Relaxed point defects in Cu2InGaTe2Se2 (C2)

Each is one defect in a periodic cell, named by the atoms that it adds and removes. Nearby atoms may have rearranged, and its site needn't be the most stable one. Unless it was free, the lattice is the bulk crystal's, which may come from another functional.

One Ga vacancy (Cu12Ga5In6Se12Te12, charge -3), loosely relaxed in r2SCAN+rVV10:
47
Lattice="4.1806 -5.8718 8.353 4.1806 5.8718 8.353 -8.3229 0 8.346" pbc="T T T"
In 0.08 -0.057 4.049
Ga 2.066 -2.788 6.26
Se 0.047 -1.387 6.369
Cu 2.041 3.125 6.399
In -4.179 0.003 8.303
Cu 0.147 0.045 8.321
In 3.977 0.111 8.309
Te 2.226 -4.291 8.4
Te -1.918 1.599 8.4
Te 1.931 1.836 8.555
Se 0.047 -1.389 10.331
Se 4.239 4.382 10.322
Ga -2.016 -2.728 10.426
Cu 2.105 -2.719 10.438
Cu -2.085 3.22 10.435
Se -4.1 -1.402 10.546
Se 4.162 -1.378 10.546
Se 0.028 4.329 10.524
Te 2.237 1.792 12.38
Cu -0.04 5.76 12.424
Te 1.963 -4.303 12.463
Cu -4.2 -0.02 12.538
Te -2.214 1.591 12.458
Te 6.092 1.609 12.451
Te -1.901 -4.219 12.584
Cu 4.025 0.023 12.564
In 0.175 0.103 12.559
Te -6.089 1.705 12.628
Se -4.172 -1.443 14.496
Se 4.165 -1.404 14.513
Cu 2.172 3.124 14.515
Se 0.025 4.417 14.465
Ga 2.13 -2.788 14.595
Cu -2.057 -2.668 14.612
Ga -2.059 3.079 14.602
Se 0.058 -1.429 14.729
Se -4.12 4.443 14.754
Te 1.962 1.69 16.619
Te -2.217 -4.2 16.651
Cu 0.043 -0.015 16.692
Te -1.935 1.59 16.746
In 4.121 -0.066 16.823
Cu -4.099 5.806 16.775
Se 0.007 -1.41 18.682
Ga -2.099 -2.716 18.81
Cu -2.01 3.221 18.764
In 0.031 0.017 20.908

One Ga vacancy (Cu12Ga5In6Se12Te12, charge -2, atomic moments summing to 0.8 μB), relaxed in r2SCAN+rVV10:
47
Lattice="4.1806 -5.8718 8.353 4.1806 5.8718 8.353 -8.3229 0 8.346" pbc="T T T"
In 0.078 -0.034 4.057
Ga 2.07 -2.789 6.27
Se 0.049 -1.379 6.368
Cu 2.036 3.151 6.413
In -4.17 0.007 8.31
Cu 0.161 0.062 8.318
In 3.989 0.108 8.32
Te 2.235 -4.296 8.405
Cu -8.269 -0.066 8.431
Te -1.919 1.612 8.399
Te 1.928 1.85 8.616
Se 0.044 -1.403 10.304
Se 4.249 4.389 10.341
Ga -2.034 -2.731 10.392
Cu 2.107 -2.721 10.435
Cu -2.09 3.226 10.436
Se -4.104 -1.4 10.546
Se 4.165 -1.39 10.547
Se 0.02 4.331 10.534
Te 2.276 1.752 12.368
Cu -0.042 5.768 12.425
Te 1.957 -4.302 12.455
Cu -4.192 -0.024 12.538
In 0.136 0.084 12.519
Te -2.217 1.604 12.455
Te 6.109 1.62 12.456
Te -1.914 -4.221 12.562
Cu 4.072 -0.002 12.564
Te -6.078 1.706 12.648
Se -4.176 -1.433 14.507
Se 4.155 -1.41 14.528
Cu 2.165 3.154 14.49
Se 0.015 4.427 14.462
Ga 2.103 -2.795 14.586
Cu -2.065 -2.671 14.595
Ga -2.055 3.07 14.614
Se 0.039 -1.419 14.711
Se -4.116 4.436 14.781
Te 1.95 1.669 16.575
Te -2.213 -4.197 16.65
Cu 0.032 -0.032 16.684
In 4.13 -0.059 16.835
Te -1.934 1.588 16.758
Se 0.006 -1.412 18.677
Ga -2.094 -2.719 18.813
Cu -2.01 3.219 18.769
In 0.027 0.001 20.913

One interstitial Te atom (Cu12Ga6In6Se12Te13, charge -2), loosely relaxed in r2SCAN+rVV10:
49
Lattice="4.1806 -5.8718 8.353 4.1806 5.8718 8.353 -8.3229 0 8.346" pbc="T T T"
In -0.004 0.203 4.137
Ga 2.22 -2.453 5.973
Se 0.051 -1.28 6.275
Cu 2.192 3.466 6.375
In -4.447 0.037 8.194
Te 1.949 1.748 8.241
In 3.868 -0.34 8.284
Cu -0.008 0.087 8.269
Te -2.106 1.526 8.289
Te 2.681 -2.945 8.419
Se -4.237 -1.463 10.348
Se -0.077 -1.344 10.259
Cu -2.192 3.106 10.267
Ga -2.119 -2.709 10.413
Ga 2.118 3.14 10.416
Se 4.31 4.336 10.525
Se -0.086 4.271 10.653
Cu 2.093 -2.353 10.802
Se 4.264 -1.197 10.943
Cu -4.241 0.16 12.072
Te 1.774 -4.317 12.321
Te -2.157 1.57 12.29
Te -1.945 -4.239 12.539
In 0.046 -0.022 12.5
Te 6.163 1.607 12.486
Cu -0.119 5.728 12.524
Te 2.268 1.624 12.576
Te -6.074 1.817 12.635
Cu 4.21 0.038 12.959
Se -4.09 -1.167 14.007
Ga 1.77 -2.871 14.512
Cu -2.263 -2.624 14.493
Ga -1.756 2.831 14.506
Se 0.164 4.348 14.457
Se 3.779 -1.633 14.579
Cu 2.274 3.197 14.577
Se -3.663 4.239 14.63
Se -0.177 -1.41 14.719
Te 6.462 -0.057 15.982
Te -2.468 -4.102 16.619
Te 1.957 1.663 16.62
Cu 0.004 -0.002 16.697
Te -2.09 1.418 16.674
In 3.971 -0.198 16.829
Cu -3.65 5.406 16.783
Se -0.004 -1.431 18.643
Cu -1.998 2.961 18.699
Ga -2.186 -2.643 18.837
In 0.056 -0.08 20.913

One interstitial Te atom (Cu12Ga6In6Se12Te13, charge -1, atomic moments summing to 0.7 μB), loosely relaxed in r2SCAN+rVV10:
49
Lattice="4.1806 -5.8718 8.353 4.1806 5.8718 8.353 -8.3229 0 8.346" pbc="T T T"
In -0.021 0.171 4.101
Ga 2.179 -2.436 5.975
Se 0.019 -1.274 6.267
Cu 2.106 3.445 6.345
In -4.392 0.041 8.236
In 3.966 -0.261 8.275
Cu -0.003 0.053 8.28
Te -2.056 1.54 8.294
Te 1.946 1.716 8.252
Te 2.626 -3.024 8.412
Se -0.09 -1.339 10.279
Cu -2.162 3.117 10.272
Ga -2.119 -2.718 10.425
Se -4.223 -1.446 10.399
Ga 2.105 3.107 10.434
Se 4.29 4.299 10.506
Se -0.07 4.286 10.654
Cu 2.067 -2.354 10.774
Se 4.249 -1.21 10.844
Cu -4.227 0.144 12.157
Te 1.786 -4.31 12.31
Te -2.166 1.58 12.29
In 0.031 -0.024 12.525
Te 6.161 1.619 12.474
Cu -0.12 5.74 12.534
Te -1.95 -4.238 12.553
Te 2.249 1.63 12.601
Te -6.098 1.787 12.606
Cu 4.2 0.044 12.849
Se -4.07 -1.187 14.089
Ga 1.869 -2.894 14.501
Cu -2.209 -2.635 14.526
Se 3.878 -1.587 14.538
Ga -1.833 2.855 14.5
Se 0.095 4.365 14.475
Cu 2.221 3.228 14.579
Se -3.786 4.229 14.625
Se -0.094 -1.442 14.725
Te 6.445 0.062 16.017
Te -2.43 -4.145 16.62
Te 1.948 1.681 16.618
Cu 0.032 -0.024 16.689
Te -2.028 1.444 16.676
In 3.933 -0.185 16.84
Cu -3.678 5.393 16.789
Se 0.005 -1.443 18.637
Cu -1.982 2.985 18.697
Ga -2.161 -2.665 18.806
In 0.049 -0.071 20.892

One interstitial In atom (Cu12Ga6In7Se12Te12, charge +3), loosely relaxed in r2SCAN+rVV10:
49
Lattice="4.1806 -5.8718 8.353 4.1806 5.8718 8.353 -8.3229 0 8.346" pbc="T T T"
In 0.052 0.077 4.13
Ga 2.089 -2.745 6.265
Se 0.014 -1.394 6.316
Cu 2.047 3.156 6.281
Cu -0.015 -0.011 8.271
Te 1.95 1.619 8.305
Cu 4.155 -5.844 8.387
Te 2.258 -4.182 8.432
In 4.142 -0.055 8.388
In -4.14 0.092 8.456
Te -1.888 1.67 8.483
Se 0.009 -1.562 10.099
Se 4.181 4.484 10.306
Ga 2.121 3.153 10.407
Ga -2.128 -2.742 10.536
Cu 2.133 -2.689 10.489
Cu -2.038 3.225 10.511
Se -4.118 -1.353 10.64
Se 4.217 -1.438 10.602
Se 0.066 4.455 10.602
In 0.086 -0.235 12.232
Te 1.957 -4.218 12.509
Te 2.289 1.544 12.517
Te 6.071 1.697 12.46
Cu 0.057 5.842 12.542
Te -1.88 -4.244 12.633
Cu 4.257 -0.079 12.559
Cu -4.05 0.015 12.616
Te -5.993 1.653 12.598
Te -2.137 1.697 12.579
Se -4.148 -1.421 14.518
Se 4.184 -1.446 14.505
Cu -2.094 -2.682 14.638
Se 0.017 -1.433 14.648
In 0.049 1.654 14.622
Cu 2.227 3.103 14.63
Se -0.104 4.528 14.566
Ga 2.137 -2.784 14.666
Ga -2.371 3.375 14.717
Se -4.372 4.636 14.711
Te -2.218 -4.217 16.657
In 4.341 -0.082 16.707
Cu -0.021 0.006 16.672
Te 2.074 1.582 16.776
Te -2.019 1.767 16.836
Se 0.042 -1.406 18.636
Ga -2.031 -2.762 18.803
Cu -2.029 3.322 18.87
In 0 0.118 20.785

One interstitial In atom (Cu12Ga6In7Se12Te12, charge +1), loosely relaxed in r2SCAN+rVV10:
49
Lattice="4.1806 -5.8718 8.353 4.1806 5.8718 8.353 -8.3229 0 8.346" pbc="T T T"
In -0.043 -0.022 4.166
Ga 2.126 -2.659 6.225
Cu 2.089 3.174 6.236
Se -0.008 -1.416 6.401
Te 2.368 -4.107 8.348
Cu 0.009 -0.016 8.349
In -4.148 0.073 8.33
Te 1.936 1.661 8.276
Te -1.895 1.703 8.413
Se -0.039 -1.405 10.299
Se 4.443 4.439 10.298
Ga -2.064 -2.749 10.442
Cu 1.972 -2.68 10.425
Cu -3.012 2.77 10.379
Ga 2.427 3.039 10.408
Se -4.082 -1.382 10.518
Se 1.052 5.019 10.509
Se 3.95 -1.325 10.552
Te 1.996 -4.099 12.547
Cu -4.195 -0.002 12.455
Cu 4.173 0.023 12.518
In 0.009 0.054 12.47
Te -2.262 1.646 12.502
Te 6.093 1.703 12.466
Cu 0.085 -5.775 12.637
Te -1.952 -4.2 12.635
Te -6.152 1.625 12.559
Te 2.25 1.67 12.615
Se -4.128 -1.344 14.436
Se 4.244 -1.381 14.467
Se 0.021 4.456 14.491
Cu -2.066 -2.592 14.647
Ga -2.083 3.156 14.624
Ga 2.126 -2.629 14.659
Se 0.026 -1.353 14.709
Cu 2.081 3.188 14.662
Se -4.168 4.443 14.722
In 4.347 0.173 16.526
Te -2.243 -4.224 16.597
Cu -0.024 -0.065 16.728
In -4.139 0.049 16.658
Te 1.942 1.58 16.68
Te -1.889 1.661 16.737
Cu -4.124 5.816 16.686
Se -0.508 -1.424 18.664
Ga -2.473 -2.819 18.794
Cu -1.884 3.169 18.774
In 2.603 -1.078 19.182
In -0.076 0.01 20.891

One interstitial In atom (Cu12Ga6In7Se12Te12, charge +2, atomic moments summing to 0.8 μB), loosely relaxed in r2SCAN+rVV10:
49
Lattice="4.1806 -5.8718 8.353 4.1806 5.8718 8.353 -8.3229 0 8.346" pbc="T T T"
In -0.036 -0.012 4.147
Ga 2.111 -2.688 6.219
Cu 2.114 3.22 6.207
Se 0.013 -1.398 6.373
Te 1.945 1.685 8.222
Te 2.318 -4.133 8.34
Cu 0.034 0.002 8.316
In 4.157 0.049 8.305
In -4.144 0.124 8.337
Cu 4.163 5.847 8.325
Te -1.857 1.719 8.423
Se 0.012 -1.399 10.248
Se 4.368 4.463 10.275
Ga -2.036 -2.72 10.375
Cu 2.033 -2.669 10.394
Cu -2.97 2.7 10.426
Ga 2.355 3.075 10.36
Se -4.089 -1.39 10.48
Se 4.034 -1.342 10.532
Se 0.779 4.913 10.469
In -1.52 4.428 11.626
Cu -4.319 -0.081 12.437
In 0.06 0.021 12.436
Te 6.075 1.706 12.439
Te 2.017 -4.087 12.518
Cu 4.154 0.031 12.491
Te -6.153 1.668 12.536
Te -1.959 -4.12 12.585
Te -2.307 1.499 12.574
Te 2.244 1.702 12.569
Cu 0.083 -5.637 12.805
Se -4.137 -1.362 14.432
Se 4.247 -1.366 14.439
Se 0.041 4.444 14.524
Cu -2.062 -2.576 14.627
Ga 2.156 -2.628 14.647
Cu 2.128 3.194 14.636
Se 0.045 -1.372 14.675
Ga -2.111 3.143 14.663
Se -4.159 4.482 14.704
In 4.262 0.158 16.526
Te -2.258 -4.209 16.574
Cu -0.024 -0.034 16.639
Te 1.923 1.613 16.64
Te -1.907 1.652 16.765
Se -0.322 -1.385 18.61
Ga -2.342 -2.777 18.748
Cu -1.934 3.21 18.769
In -0.048 0.063 20.863

Se in place of one Cu atom (Cu11Ga6In6Se13Te12, charge +3), loosely relaxed in r2SCAN+rVV10:
48
Lattice="4.1806 -5.8718 8.353 4.1806 5.8718 8.353 -8.3229 0 8.346" pbc="T T T"
In -0.047 -0.022 4.164
Ga 2.135 -2.666 6.09
Cu 2.142 3.108 6.193
Se 0.023 -1.447 6.407
In -4.204 -0.054 8.286
Cu -0.01 -0.057 8.33
Te 1.907 1.603 8.252
Te 2.115 -3.955 8.44
In 4.175 0.045 8.351
Te -1.954 1.581 8.382
Se 4.295 -5.296 9.027
Se -0.053 -1.371 10.333
Ga -2.111 -2.767 10.39
Cu -2.068 3.17 10.367
Se -4.197 -1.443 10.52
Ga 2.001 2.953 10.476
Cu 2.019 -2.546 10.554
Se 4.177 -1.391 10.575
Se 4.137 4.125 10.561
Se 0.016 4.404 10.579
Cu -4.143 -0.025 12.435
Te -2.235 1.63 12.39
Te -1.894 -4.229 12.533
Te 1.918 -4.24 12.453
Te -6.085 1.586 12.51
Te 6.148 1.555 12.466
Cu 0.005 5.813 12.512
Cu 4.184 -0.066 12.552
In -0.016 -0.001 12.562
Te 2.251 1.564 12.642
Cu -2.039 -2.528 14.384
Se -4.127 -1.337 14.438
Se 4.259 -1.492 14.483
Ga -2.118 3.074 14.542
Se 0.009 4.405 14.453
Ga 2.13 -2.781 14.598
Cu 2.106 3.197 14.601
Se -4.133 4.366 14.696
Se 0.076 -1.414 14.76
Te -2.028 -3.868 16.537
Te 2.036 1.621 16.601
In 4.234 -0.098 16.698
Cu 0.093 -0.021 16.713
Te -1.86 1.595 16.702
Se 0.094 -1.384 18.688
Cu -2.02 3.055 18.765
Ga -2.017 -2.624 18.859
In 0.084 -0.055 20.94

Se in place of one Cu atom (Cu11Ga6In6Se13Te12, charge +1), relaxed in r2SCAN+rVV10:
48
Lattice="4.1806 -5.8718 8.353 4.1806 5.8718 8.353 -8.3229 0 8.346" pbc="T T T"
Se 0.049 0.403 0.869
In -0.02 0.023 4.332
Ga 2.161 -2.731 6.145
Cu 2.228 3.186 6.161
Se 0.047 -1.491 6.476
Te 1.934 1.659 8.22
In -4.199 -0.025 8.275
Cu 0.017 -0.011 8.355
Te -1.945 1.596 8.384
Te 2.104 -4.022 8.473
Ga -2.078 -2.751 10.367
Se -0.046 -1.36 10.352
Cu -2.071 3.18 10.383
Cu 2.034 -2.545 10.543
Se -4.166 -1.43 10.498
Se 4.189 -1.394 10.541
Ga 1.985 2.966 10.461
Se 0.016 4.426 10.548
Se 4.155 4.125 10.734
Cu -4.144 -0.03 12.442
Te -2.23 1.64 12.408
Te -1.902 -4.239 12.484
Te 1.928 -4.234 12.458
Cu 4.182 -0.071 12.545
Te -6.069 1.614 12.496
Te 6.152 1.551 12.47
Cu 0.012 5.823 12.505
In -0.033 0.005 12.583
Te 2.236 1.553 12.618
Cu -2.048 -2.55 14.357
Se -4.141 -1.357 14.442
Se 0.022 4.414 14.444
Se 4.239 -1.495 14.467
Ga -2.097 3.112 14.537
Ga 2.121 -2.784 14.605
Cu 2.104 3.177 14.585
Se -4.072 4.488 14.665
Se 0.044 -1.437 14.763
Te -2.14 -4.005 16.476
Te 2.01 1.617 16.593
In 4.212 -0.083 16.663
In -4.144 0.05 16.69
Cu 0.045 0.009 16.675
Te -1.888 1.643 16.696
Se 0.054 -1.413 18.611
Ga -2.04 -2.687 18.766
Cu -1.981 3.079 18.791
In 0.084 -0.051 20.83

Se in place of one Ga atom (Cu12Ga5In6Se13Te12, charge +1), loosely relaxed in r2SCAN+rVV10:
48
Lattice="4.1806 -5.8718 8.353 4.1806 5.8718 8.353 -8.3229 0 8.346" pbc="T T T"
In 0.037 0.013 4.161
Ga 2.104 -2.788 6.277
Cu 2.103 3.218 6.282
Se 0.052 -1.412 6.386
Cu -8.259 -0.017 8.334
In -4.165 0.012 8.342
Te 1.902 1.649 8.266
Te 2.258 -4.292 8.414
Cu 0.011 -0.048 8.362
Te -1.925 1.625 8.386
Se 0.068 -1.451 10.31
Se 4.553 4.551 10.291
Ga -2.02 -2.755 10.425
Cu 2.125 -2.731 10.431
Cu -2.242 3.145 10.41
Se 2.125 3.197 10.499
Se -4.033 -1.384 10.565
Se 4.162 -1.419 10.562
Se -0.302 4.496 10.563
Te 1.933 -4.289 12.443
In -0.027 -0.019 12.508
Cu 4.182 -0.041 12.531
Te -2.23 1.638 12.468
Te 6.115 1.643 12.463
Te -1.933 -4.21 12.6
Cu -4.151 -0.033 12.55
Te -6.06 1.653 12.62
Te 2.262 1.599 12.684
Se -4.157 -1.426 14.503
Se 4.166 -1.432 14.492
Se 0.016 4.458 14.491
Ga 2.095 -2.793 14.58
Cu -2.058 -2.654 14.611
Ga -2.05 3.119 14.606
Cu 2.121 3.212 14.64
Se 0.046 -1.424 14.725
Se -4.114 4.466 14.725
Te -2.195 -4.193 16.646
Te 1.92 1.642 16.628
In -4.134 0.015 16.7
Cu -0.005 -0.044 16.68
In 4.153 0.007 16.706
Te -1.899 1.641 16.751
Se -0.044 -1.402 18.659
Ga -2.09 -2.749 18.818
Cu -1.859 3.172 18.795
In 0.023 0.019 20.87
Cu 4.126 -0.038 20.85

Te in place of one Ga atom (Cu12Ga5In6Se12Te13, charge +1), loosely relaxed in r2SCAN+rVV10:
48
Lattice="4.1806 -5.8718 8.353 4.1806 5.8718 8.353 -8.3229 0 8.346" pbc="T T T"
In 0.094 0.024 4.162
Ga 2.111 -2.808 6.29
Cu 2.11 3.226 6.283
Se 0.062 -1.425 6.375
Te 1.901 1.635 8.242
Cu -8.241 -0.023 8.346
In -4.176 0.004 8.337
Te 2.254 -4.329 8.422
Cu 0.005 -0.067 8.352
In 4.186 0.01 8.361
Te -1.926 1.607 8.379
Se 0.085 -1.456 10.308
Se 4.695 4.552 10.298
Ga -1.998 -2.755 10.44
Cu 2.12 -2.756 10.429
Cu -2.355 3.09 10.393
Te 2.083 3.444 10.529
Se -0.491 4.548 10.538
Se -4 -1.378 10.569
Se 4.138 -1.43 10.56
Te 1.949 -4.326 12.432
Cu 4.204 -0.065 12.532
In -0.018 -0.025 12.504
Te -2.231 1.627 12.465
Te 6.126 1.626 12.474
Te -1.931 -4.185 12.624
Cu -4.152 -0.039 12.557
Te -6.032 1.677 12.617
Te 2.277 1.568 12.725
Se -4.165 -1.427 14.51
Se 4.163 -1.448 14.492
Se 0.011 4.455 14.477
Ga 2.095 -2.815 14.571
Cu -2.057 -2.622 14.627
Ga -2.052 3.112 14.599
Cu 2.116 3.226 14.644
Se 0.063 -1.426 14.72
Se -4.106 4.461 14.737
Te -2.189 -4.175 16.639
Te 1.903 1.673 16.64
Cu 0.005 -0.046 16.668
In 4.104 0.034 16.672
Te -1.9 1.626 16.734
Se -0.093 -1.387 18.657
Ga -2.113 -2.749 18.813
Cu -1.763 3.109 18.798
Cu 4.114 -0.033 20.846
In 0.043 0.011 20.879

Te in place of one In atom (Cu12Ga6In5Se12Te13, charge +1), loosely relaxed in r2SCAN+rVV10:
48
Lattice="4.1806 -5.8718 8.353 4.1806 5.8718 8.353 -8.3229 0 8.346" pbc="T T T"
In -0.014 0.037 4.189
Ga 2.082 -2.748 6.216
Cu 2.176 3.155 6.313
Se 0.013 -1.417 6.376
In -4.167 0.072 8.274
Te 1.997 1.586 8.297
Cu 4.171 -5.863 8.353
Te 2.269 -4.169 8.409
Cu 0.055 -0.036 8.356
Te -1.875 1.631 8.424
Se 0.007 -1.425 10.329
Se 4.167 4.486 10.316
Ga -2.071 -2.753 10.411
Se -4.176 -1.453 10.414
Cu -2.094 3.212 10.417
Cu 2.106 -2.677 10.484
Ga 2.131 3.104 10.467
Se 0.035 4.419 10.569
Se 4.157 -1.446 10.86
Cu -4.174 0.011 12.274
Te -2.227 1.649 12.432
Te 1.922 -4.222 12.498
In 0.006 0.014 12.538
Te 6.085 1.628 12.457
Cu 0.009 5.83 12.492
Te -1.904 -4.228 12.564
Te -6.076 1.632 12.601
Te 2.26 1.623 12.614
Cu 4.196 -0.033 12.76
Se -4.172 -1.447 14.145
Se 0.023 4.448 14.466
Cu -2.13 -2.653 14.579
Ga 2.105 -2.748 14.648
Se 4.236 -1.493 14.628
Ga -2.081 3.16 14.55
Cu 2.105 3.199 14.616
Se 0.02 -1.418 14.75
Se -4.126 4.501 14.733
Te -2.235 -4.167 16.649
Te 1.954 1.63 16.628
Te -3.992 -0.238 16.662
Cu -0.004 -0.007 16.707
In 4.219 0.036 16.759
Te -1.86 1.715 16.756
Se 0.003 -1.415 18.673
Ga -2.09 -2.74 18.848
Cu -2.115 3.206 18.799
In 0.027 0.042 20.855

Cu in place of one Se atom (Cu13Ga6In6Se11Te12, charge -1), relaxed in r2SCAN+rVV10:
48
Lattice="4.1806 -5.8718 8.353 4.1806 5.8718 8.353 -8.3229 0 8.346" pbc="T T T"
In 0.633 -0.552 3.631
Cu -4.029 0.008 4.116
Se 0.037 -1.417 6.227
Cu 1.989 3.222 6.311
Ga 2.057 -2.747 6.391
Te 1.744 1.536 8.208
Cu -0.146 -0.176 8.269
In -4.164 0.01 8.345
In 4.08 0.104 8.39
Te -1.952 1.648 8.436
Te 2.154 -4.256 8.527
Cu 4.445 3.933 9.86
Ga 2.184 3.417 10.071
Se 0.079 -1.445 10.331
Ga -1.972 -2.771 10.469
Cu -2.165 3.167 10.49
Se -0.071 4.438 10.532
Cu 2.121 -2.743 10.61
Se 4.18 -1.396 10.561
Se -3.911 -1.286 10.644
Te 2.234 1.784 12.363
Te 2.252 -4.44 12.506
Cu 4.065 0.025 12.516
In 0.075 0.078 12.51
Te -1.837 -4.259 12.611
Te 6.115 1.611 12.6
Te -6.117 1.732 12.61
Te -2.223 1.664 12.581
Cu -4.205 0.047 12.672
Ga 2.105 -2.843 14.546
Se 4.112 -1.363 14.495
Cu 2.15 3.164 14.505
Se 0.036 4.47 14.486
Se -4.14 -1.429 14.577
Cu -2.046 -2.707 14.656
Se 0.013 -1.393 14.732
Ga -2.051 3.183 14.684
Se -4.189 4.439 14.737
Cu 8.211 -0.031 16.637
Te 1.861 1.737 16.606
Te -2.282 -4.304 16.695
In 4.042 0.026 16.725
Cu -0.087 0.081 16.715
Te -2.099 1.947 17.014
Se -0.016 -1.371 18.642
Ga -2.066 -2.742 18.807
Cu -1.79 3.438 19.234
In 0.057 0.031 20.879

Cu in place of one Se atom (Cu13Ga6In6Se11Te12, charge -3), relaxed in r2SCAN+rVV10:
48
Lattice="4.1806 -5.8718 8.353 4.1806 5.8718 8.353 -8.3229 0 8.346" pbc="T T T"
In 0.553 -0.507 3.497
Se 0.042 -1.357 6.134
Ga 2.029 -2.749 6.235
Cu 1.991 3.126 6.468
Cu -0.131 -0.177 8.217
Te 2.17 -4.195 8.443
In -4.114 0.057 8.352
In 4.152 0.129 8.4
Te 1.769 1.488 8.425
Te -1.901 1.688 8.376
Cu 4.182 4.182 9.7
Se 0.031 -1.447 10.292
Ga 2.12 3.416 10.416
Ga -2.018 -2.804 10.521
Cu -2.255 3.172 10.479
Cu 2.107 -2.705 10.555
Se 4.195 -1.387 10.574
Se -3.982 -1.286 10.605
Se -0.177 4.436 10.606
Te 2.214 -4.446 12.427
In -0.005 0.088 12.449
Te 6.197 1.721 12.422
Cu 0.036 -5.779 12.495
Cu 4.219 0.079 12.518
Te 2.219 1.682 12.528
Te -2.06 -4.338 12.574
Cu -4.243 0.065 12.631
Te -2.269 1.716 12.607
Te -6.131 1.795 12.642
Ga 2.155 -2.832 14.441
Cu -2.073 -2.672 14.487
Se 4.19 -1.36 14.493
Se 0.026 4.503 14.512
Se 0.063 -1.469 14.577
Se -4.169 -1.393 14.557
Cu 2.145 3.23 14.563
Ga -2.044 3.154 14.833
Se -4.184 4.076 15.664
Cu -4.083 -5.526 16.522
Cu 0.081 -0.039 16.483
Te -2.11 -4.1 16.635
Te 1.972 1.713 16.617
In 4.133 -0.022 16.768
Te -1.797 1.616 16.931
Se -0.01 -1.328 18.512
Ga -1.991 -2.653 18.821
Cu -1.944 3.449 18.898
In -0.156 -0.482 21.205

Cu in place of one Se atom (Cu13Ga6In6Se11Te12, charge -2, atomic moments summing to 0.7 μB), loosely relaxed in r2SCAN+rVV10:
48
Lattice="4.1806 -5.8718 8.353 4.1806 5.8718 8.353 -8.3229 0 8.346" pbc="T T T"
In 0.431 -0.458 3.443
Se 0.021 -1.352 6.113
Ga 2.024 -2.705 6.249
Cu 1.984 3.093 6.427
Cu -0.199 -0.214 8.215
Te 2.163 -4.167 8.442
In -4.141 0.044 8.356
In 4.135 0.091 8.396
Te 1.735 1.427 8.358
Te -1.927 1.68 8.392
Cu 4.253 4.121 9.613
Se 0.013 -1.434 10.305
Ga 2.17 3.283 10.297
Ga -2.037 -2.79 10.5
Cu -2.203 3.193 10.462
Cu 2.097 -2.689 10.555
Se 4.191 -1.391 10.588
Se -4.003 -1.286 10.618
Se -0.083 4.411 10.575
Te 2.184 -4.428 12.424
Cu 0.06 -5.837 12.476
In 0.014 0.084 12.475
Cu 4.193 0.063 12.536
Te 2.231 1.695 12.51
Te 6.175 1.701 12.468
Te -1.964 -4.297 12.594
Cu -4.195 0.074 12.635
Te -6.134 1.73 12.63
Te -2.247 1.724 12.583
Ga 2.143 -2.823 14.479
Cu -2.027 -2.637 14.521
Se -4.148 -1.397 14.549
Se 4.189 -1.378 14.5
Se 0.021 4.49 14.515
Cu 2.148 3.212 14.567
Se 0.07 -1.411 14.661
Ga -2.032 3.133 14.8
Se -4.208 4.132 15.503
Cu -4.109 -5.524 16.484
Te -2.123 -4.096 16.643
Cu 0.055 -0.04 16.639
Te 1.954 1.702 16.625
In 4.135 -0.015 16.757
Te -1.859 1.66 16.956
Se -0.007 -1.338 18.66
Ga -2.012 -2.678 18.855
Cu -1.928 3.412 18.939
In -0.054 -0.248 21.216

Cu in place of one Te atom (Cu13Ga6In6Se12Te11, charge +1), relaxed in r2SCAN+rVV10:
48
Lattice="4.1806 -5.8718 8.353 4.1806 5.8718 8.353 -8.3229 0 8.346" pbc="T T T"
In -0.675 0.36 4.094
Te 1.988 1.554 4.221
Cu 2.119 3.166 6.187
Ga 2.007 -2.632 6.259
Se -0.045 -1.286 6.318
Te -1.891 1.647 8.298
Te 1.945 1.649 8.257
Te 2.22 -4.226 8.426
Cu 0.019 -0.053 8.383
In -4.146 0.032 8.385
In 4.168 0.015 8.368
Cu 4.149 5.813 8.371
Cu 2.131 -2.601 10.376
Se 0.07 -1.398 10.406
Ga 2.15 3.078 10.415
Cu -2.055 3.154 10.372
Se 4.121 4.517 10.39
Ga -2.011 -2.736 10.46
Se 0.064 4.414 10.519
Se -4.108 -1.431 10.586
Se 4.204 -1.415 10.61
Cu 1.382 -3.966 12.375
Te -2.346 1.636 12.426
Cu -4.326 -0.031 12.549
Te 6.191 1.668 12.508
Cu 0.126 5.683 12.504
Te -1.639 -4.199 12.623
Cu 4.229 0.007 12.568
In -0.038 0.098 12.608
Te 2.269 1.641 12.602
Ga 2.063 -2.801 14.379
Se 4.186 -1.459 14.472
Se -4.148 -1.426 14.515
Se 0.05 4.427 14.526
Cu -2.044 -2.655 14.65
Ga -2.086 3.116 14.581
Cu 2.17 3.195 14.634
Se -4.152 4.473 14.721
Se 0.016 -1.364 14.794
Te -2.225 -4.234 16.661
In 4.16 -0.005 16.662
Te 1.957 1.663 16.675
Cu 0.006 0.015 16.775
Te -1.934 1.686 16.781
Se 0.043 -1.423 18.71
Ga -2.049 -2.785 18.84
Cu -2.106 3.262 18.831
In 0.162 0.066 20.891
